Relaxed structures from a DFT study of the aqueous equilibrium [Ru(NO3)(H2O)5]⁺ ⇌ [Ru(NO3)(OH)(H2O)4] + H⁺; ligand, in any protonation state: nitrate

They can include metastable forms and fragments. Learned potentials proposed many of the starting structures.

A dissolved species (10 H, 1 N, 8 O and 1 Ru atoms, charge +1, singlet), relaxed in B3LYP-D4 in a continuum of water:
20
pbc="F F F"
Ru -0.072 0.337 -0.082
O -0.622 -1.603 -0.56
N -0.191 -2.695 -0.054
O 0.702 -2.678 0.82
O -0.683 -3.756 -0.457
O -1.654 0.957 -1.385
O 1.248 0.386 -1.755
O 0.39 2.395 0.253
O 1.491 -0.174 1.265
O -1.432 0.344 1.564
H -1.49 0.734 -2.317
H -2.516 0.558 -1.179
H 1.858 -0.37 -1.795
H 1.817 1.175 -1.769
H 0.692 2.593 1.156
H -0.364 2.99 0.101
H 1.457 -1.159 1.256
H 2.374 0.071 0.944
H -2.023 -0.428 1.569
H -0.982 0.322 2.426

A dissolved species (8 H, 1 N, 7 O and 1 Ru atoms, charge +1, singlet), relaxed in B3LYP-D4 in a continuum of water:
17
pbc="F F F"
Ru 0.109 -0.032 -0.141
O 1.806 0.611 -1.215
N 2.14 -0.578 -1.556
O 1.33 -1.461 -1.102
O 3.115 -0.839 -2.232
O -0.82 1.725 0.641
O -1.058 0.131 -1.912
O -1.514 -1.058 0.787
O 1.304 -0.233 1.607
H -1.925 -0.304 -1.838
H -0.674 1.85 1.594
H -1.927 -0.567 1.519
H 0.864 -0.73 2.318
H 1.561 0.614 2.008
H -1.786 1.741 0.528
H -1.272 -1.922 1.161
H -1.253 1.049 -2.165

A dissolved species (10 H, 1 N, 8 O and 1 Ru atoms, charge +1, singlet), relaxed in B3LYP-D4 in a continuum of water:
20
pbc="F F F"
Ru 0.266 -0.089 0.098
O -1.576 -0.92 -0.355
N -2.655 -0.318 -0.682
O -2.679 0.927 -0.785
O -3.664 -1.004 -0.89
O 2.24 0.59 0.551
O 0.934 -0.537 -1.876
O -0.399 0.307 2.086
O 0.841 -2.065 0.689
O -0.232 1.915 -0.407
H 1.188 -2.594 -0.049
H 0.238 -0.456 -2.549
H -0.552 1.252 2.256
H 2.266 1.454 0.995
H -1.181 1.835 -0.664
H 0.23 0.026 2.772
H 0.237 2.242 -1.193
H 0.109 -2.591 1.052
H 1.655 0.038 -2.184
H 2.734 -0.011 1.135

A dissolved species (10 H, 1 N, 8 O and 1 Ru atoms, charge +1, singlet), relaxed in B3LYP-D4 in a continuum of water:
20
pbc="F F F"
Ru 0.253 -0.105 0.21
O -1.345 -1.273 -0.412
N -2.283 -0.865 -1.185
O -3.181 -1.661 -1.48
O -2.266 0.307 -1.613
O 0.573 0.676 -1.75
O 1.939 0.968 0.974
O 1.577 -1.722 -0.229
O -1.032 1.533 0.688
O -0.031 -0.948 2.155
H -0.3 0.898 -2.125
H 1.085 1.502 -1.763
H 1.936 1.917 0.765
H 2.79 0.636 0.641
H 1.355 -2.545 0.239
H 1.596 -1.963 -1.17
H -1.656 1.656 -0.051
H -0.573 2.383 0.79
H 0.51 -0.52 2.839
H -0.947 -0.877 2.475

A dissolved species (10 H, 1 N, 8 O and 1 Ru atoms, charge +1, singlet), relaxed in B3LYP-D4 in a continuum of water:
20
pbc="F F F"
Ru -0.12 0.22 -0.024
O 0.922 -2.854 0.027
N 0.28 -2.621 -1.02
O -0.217 -1.463 -1.232
O 0.106 -3.495 -1.879
O -0.07 2.055 1.065
O -1.394 1.093 -1.509
O -1.841 -0.449 1.046
O 1.088 -0.643 1.497
O 1.572 0.898 -1.126
H 1.236 -1.556 1.155
H -0.742 2.699 0.784
H -0.202 1.951 2.023
H -0.909 1.386 -2.299
H -1.869 1.882 -1.197
H -2.486 0.254 1.235
H -1.622 -0.831 1.913
H 1.966 -0.233 1.572
H 2.172 0.184 -1.399
H 2.128 1.525 -0.632

A dissolved species (10 H, 1 N, 8 O and 1 Ru atoms, charge +1, singlet), relaxed in B3LYP-D4 in a continuum of water:
20
pbc="F F F"
Ru 0.075 0.231 0.036
O -1.221 -2.684 -0.481
N -1.982 -1.986 0.223
O -1.645 -0.8 0.559
O -3.077 -2.412 0.612
O 1.75 1.471 -0.442
O -0.927 1.93 0.868
O -0.757 0.627 -1.889
O 1.114 -1.427 -0.799
O 0.877 -0.192 1.967
H 0.427 -2.134 -0.774
H 2.274 1.742 0.331
H 2.385 1.047 -1.043
H -1.896 1.881 0.806
H -0.687 2.771 0.445
H -0.451 1.464 -2.276
H -0.537 -0.053 -2.548
H 1.847 -1.745 -0.247
H 0.581 0.433 2.65
H 1.849 -0.164 2.002

A dissolved species with 12 outer waters (34 H, 1 N, 20 O and 1 Ru atoms, charge +1, singlet), relaxed in B3LYP-D4 in a continuum of water:
56
pbc="F F F"
Ru 0.332 -0.288 -1.034
O -1.33 -1.545 -1.154
N -2.382 -1.374 -1.866
O -3.307 -2.185 -1.734
O -2.453 -0.417 -2.663
O 0.089 0.395 -3.057
O 2.132 0.834 -0.798
O 1.634 -1.829 -1.733
O -0.95 1.262 -0.299
O 0.637 -0.975 0.971
H -0.883 0.321 -3.169
H 0.314 1.355 -3.171
H 2.061 1.822 -0.861
H 2.795 0.57 -1.456
H 1.615 -2.624 -1.153
H 1.409 -2.104 -2.655
H -1.347 1.846 -1.003
H -0.507 1.873 0.345
H 1.115 -0.309 1.533
H -0.205 -1.187 1.464
O 0.845 -1.966 -4.318
H 0.623 -1.028 -4.129
H 1.551 -1.935 -4.982
O 1.112 0.172 5.07
H 1.789 -0.365 5.51
H 0.31 -0.411 5.022
O -2.011 2.906 -2.138
H -2.594 2.402 -2.726
H -1.192 3.063 -2.662
O 1.428 -3.523 0.413
H 1.311 -2.634 0.825
H 2.182 -3.935 0.86
O 0.377 2.861 1.419
H -0.096 3.411 2.062
H 0.911 2.206 1.939
O 0.528 3.046 -3.179
H 1.03 3.326 -2.376
H 0.904 3.528 -3.93
O -1.16 -1.322 4.879
H -1.125 -2.18 5.329
H -1.353 -1.533 3.931
O 1.774 3.501 -0.799
H 2.547 4.065 -0.648
H 1.272 3.471 0.053
O 1.795 0.872 2.567
H 1.592 0.618 3.51
H 2.759 0.955 2.51
O -1.608 -1.708 2.224
H -1.658 -2.568 1.745
H -2.269 -1.107 1.793
O -3.144 0.102 0.907
H -2.386 0.576 0.487
H -3.581 0.763 1.465
O -1.364 -3.89 0.5
H -0.388 -3.973 0.55
H -1.484 -3.207 -0.189

A dissolved species (9 H, 1 N, 8 O and 1 Ru atoms, singlet), relaxed in B3LYP-D4 in a continuum of water:
19
pbc="F F F"
Ru 0.167 -0.059 0.34
O -0.052 -0.795 -1.631
N -0.95 -0.53 -2.488
O -1.881 0.267 -2.207
O -0.889 -1.073 -3.606
O 1.4 1.545 -0.352
O -1.059 -1.64 1.11
O -1.581 1.17 0.282
O 0.588 0.528 2.267
O 1.887 -1.342 0.475
H -0.127 1.085 2.606
H -1.378 2.117 0.348
H 2.553 -1.183 -0.215
H 1.685 2.085 0.407
H -0.749 -2.527 0.863
H -1.036 -1.628 2.083
H 0.948 2.165 -0.949
H 2.356 -1.203 1.315
H -1.882 1.019 -0.647

A dissolved species (7 H, 1 N, 7 O and 1 Ru atoms, singlet), relaxed in B3LYP-D4 in a continuum of water:
16
pbc="F F F"
Ru -0.03 -0.005 0.059
O -1.369 -1.252 1.107
N -2.292 -1.212 0.217
O -1.977 -0.497 -0.789
O -3.357 -1.802 0.33
O -0.861 1.695 1.049
O 0.847 -1.724 -0.849
O 1.704 0.232 1.132
O 1.087 1.308 -1.21
H 1.957 1.423 -0.785
H 0.937 -1.656 -1.814
H 1.598 -0.113 2.028
H -1.055 2.433 0.447
H 1.277 0.951 -2.094
H -0.22 2.052 1.688
H 1.755 -1.832 -0.516

A dissolved species (9 H, 1 N, 8 O and 1 Ru atoms, singlet), relaxed in B3LYP-D4 in a continuum of water:
19
pbc="F F F"
Ru 0.312 -0.197 -0.186
O -1.2 1.168 -0.754
N -2.115 1.686 -0.044
O -2.902 2.491 -0.574
O -2.219 1.388 1.174
O 1.003 -0.047 -2.22
O -0.344 -0.378 1.837
O -0.917 -1.861 -0.738
O 1.858 -1.516 0.138
O 1.631 1.414 0.32
H 0.342 -0.324 -2.876
H 1.764 -0.633 -2.371
H 0.315 -0.069 2.48
H -1.08 0.282 1.855
H -1.705 -1.963 -0.179
H -0.41 -2.682 -0.612
H 1.875 -1.781 1.069
H 2.48 1.052 0.63
H 1.312 1.969 1.051

A dissolved species (9 H, 1 N, 8 O and 1 Ru atoms, singlet), relaxed in B3LYP-D4 in a continuum of water:
19
pbc="F F F"
Ru -0.047 -0.084 0.342
O -0.459 0.066 -2.91
N 0.526 0.764 -2.558
O 0.854 0.839 -1.334
O 1.196 1.394 -3.396
O -1.556 -1.104 -0.78
O 1.235 -1.787 0.135
O -0.751 -0.869 2.111
O 1.454 0.915 1.511
O -1.425 1.539 0.574
H -1.314 -0.834 -1.7
H -1.457 -2.07 -0.75
H 2.177 -1.559 0.054
H 1.178 -2.345 0.93
H -1.509 -1.445 1.938
H 1.262 0.843 2.462
H 1.522 1.87 1.34
H -1.88 1.452 1.43
H -1.005 2.415 0.6

A dissolved species (7 H, 1 N, 7 O and 1 Ru atoms, singlet), relaxed in B3LYP-D4 in a continuum of water:
16
pbc="F F F"
Ru -0.029 -0.007 0.06
O -1.363 -1.248 1.121
N -2.287 -1.219 0.231
O -1.974 -0.514 -0.783
O -3.352 -1.809 0.352
O -0.87 1.697 1.035
O 0.861 -1.729 -0.83
O 1.706 0.246 1.127
O 1.083 1.3 -1.22
H 1.949 1.425 -0.79
H 0.966 -1.662 -1.795
H 1.602 -0.091 2.027
H -1.125 2.405 0.419
H 1.281 0.934 -2.098
H -0.212 2.102 1.626
H 1.765 -1.829 -0.483

A dissolved species with 12 outer waters (33 H, 1 N, 20 O and 1 Ru atoms, singlet), relaxed in B3LYP-D4 in a continuum of water:
55
pbc="F F F"
Ru 0.695 0.202 -0.214
O 0.563 0.226 -3.483
N 0.866 1.352 -3.033
O 1 1.537 -1.785
O 1.045 2.329 -3.789
O -0.502 -1.141 -1.355
O 2.473 -0.875 -0.753
O 0.413 -0.943 1.537
O 1.901 1.63 0.874
O -1.095 1.282 0.285
H -0.164 -1.054 -2.267
H -0.457 -2.102 -1.073
H 3.162 -0.191 -0.935
H 2.839 -1.381 0.014
H 0.568 -1.885 1.374
H 2.12 1.274 1.769
H 1.389 2.465 0.982
H -1.601 0.803 0.987
H -0.849 2.171 0.635
O -3.329 -1.252 -1.481
H -3.415 -1.804 -0.674
H -2.365 -1.072 -1.52
O -0.499 4.314 -1.891
H 0.219 3.98 -2.456
H -1.215 3.646 -2.017
O -2.191 2.158 -2.115
H -3.144 1.919 -2.113
H -1.844 1.746 -1.294
O 0.094 3.68 0.711
H -0.069 4 -0.215
H -0.118 4.42 1.299
O -2.995 -2.736 0.863
H -2.725 -1.962 1.425
H -3.611 -3.258 1.397
O -4.743 1.033 -1.92
H -4.292 0.182 -1.685
H -5.194 1.313 -1.11
O -2.03 -0.52 2.073
H -1.03 -0.751 1.962
H -2.169 -0.32 3.01
O -0.664 -3.607 -0.421
H -1.471 -3.423 0.112
H 0.059 -3.759 0.23
O 3.459 -2.116 1.485
H 3.254 -1.41 2.145
H 4.403 -2.315 1.573
O 4.057 1.364 -0.88
H 4.904 1.308 -0.414
H 3.408 1.655 -0.201
O 2.36 -0.066 2.92
H 2.193 -0.022 3.873
H 1.516 -0.46 2.482
O 1.43 -3.976 1.36
H 1.189 -4.216 2.268
H 2.202 -3.368 1.447
